Relaxed surfaces of Pd2Pt2Te (Cmcm)

Miller indices refer to the conventional cell with roughly a = 4.0 Å, b = 24.2 Å, c = 3.9 Å. A slab's termination, or an adsorbate's site, needn't be the most stable one. Unless it was free, the lattice is the bulk crystal's, which may come from another functional.

A (010) slab (4 Pd, 4 Pt and 2 Te atoms), relaxed in RPBE:
10
Lattice="3.9673 0 0 0 3.9483 0 0 0 23.8809" pbc="T T F"
Te 0 2.961 7.11
Pt 0 0.987 8.845
Pt 1.984 2.961 8.867
Pd 0 2.961 10.866
Pd 1.984 0.987 10.971
Pd 1.984 2.961 12.91
Pd 0 0.987 13.014
Pt 1.984 0.987 15.014
Pt 0 2.961 15.036
Te 0 0.987 16.771

A (010) slab with O added as an adsorbate (1 O, 8 Pd, 8 Pt and 4 Te atoms), relaxed in RPBE with the first 14 atoms held:
21
Lattice="3.9673 3.9483 0 -3.9673 3.9483 0 0 0 23.8809" pbc="T T F"
Te 0 2.961 5.86
Te 0 6.909 5.86
Pt 0 0.987 7.595
Pt -1.984 2.961 7.617
Pt 1.984 2.961 7.617
Pt 0 4.935 7.595
Pd 0 2.961 9.616
Pd 0 6.909 9.616
Pd -1.984 4.935 9.721
Pd 1.984 4.935 9.721
Pd -1.984 2.961 11.66
Pd 1.984 2.961 11.66
Pd 0 0.987 11.764
Pd 0 4.935 11.764
Pt -1.985 4.935 13.617
Pt 1.984 4.935 13.689
Pt 0.001 2.963 13.888
Pt 0.001 6.908 13.888
Te 0.172 0.987 15.63
Te -0.184 4.935 15.635
O -1.986 4.935 16.679

A (010) slab with O added as an adsorbate (1 O, 8 Pd, 8 Pt and 4 Te atoms), relaxed in RPBE with the first 14 atoms held:
21
Lattice="3.9673 3.9483 0 -3.9673 3.9483 0 0 0 23.8809" pbc="T T F"
Te 0 2.961 5.86
Te 0 6.909 5.86
Pt 0 0.987 7.595
Pt -1.984 2.961 7.617
Pt 1.984 2.961 7.617
Pt 0 4.935 7.595
Pd 0 2.961 9.616
Pd 0 6.909 9.616
Pd -1.984 4.935 9.721
Pd 1.984 4.935 9.721
Pd -1.984 2.961 11.66
Pd 1.984 2.961 11.66
Pd 0 0.987 11.764
Pd 0 4.935 11.764
Pt 0 2.972 13.799
Pt -1.978 4.935 13.779
Pt 1.978 4.935 13.779
Pt 0 6.899 13.799
Te 0 0.987 15.486
Te 0 4.935 15.542
O 0 0.987 17.328

A (010) slab with O2H added as an adsorbate (1 H, 2 O, 8 Pd, 8 Pt and 4 Te atoms), relaxed in RPBE with the first 14 atoms held:
23
Lattice="3.9673 3.9483 0 -3.9673 3.9483 0 0 0 23.8809" pbc="T T F"
Te 0 2.961 5.86
Te 0 6.909 5.86
Pt 0 0.987 7.595
Pt -1.984 2.961 7.617
Pt 1.984 2.961 7.617
Pt 0 4.935 7.595
Pd 0 2.961 9.616
Pd 0 6.909 9.616
Pd -1.984 4.935 9.721
Pd 1.984 4.935 9.721
Pd -1.984 2.961 11.66
Pd 1.984 2.961 11.66
Pd 0 0.987 11.764
Pd 0 4.935 11.764
Pt -0.008 2.961 13.799
Pt -2.011 4.945 13.759
Pt 1.983 4.935 13.776
Pt 0 6.94 13.769
Te -0.03 4.974 15.496
Te -0.076 1.058 15.613
O -1.397 2.442 16.914
O -1.29 2.001 18.3
H -0.686 2.674 18.671
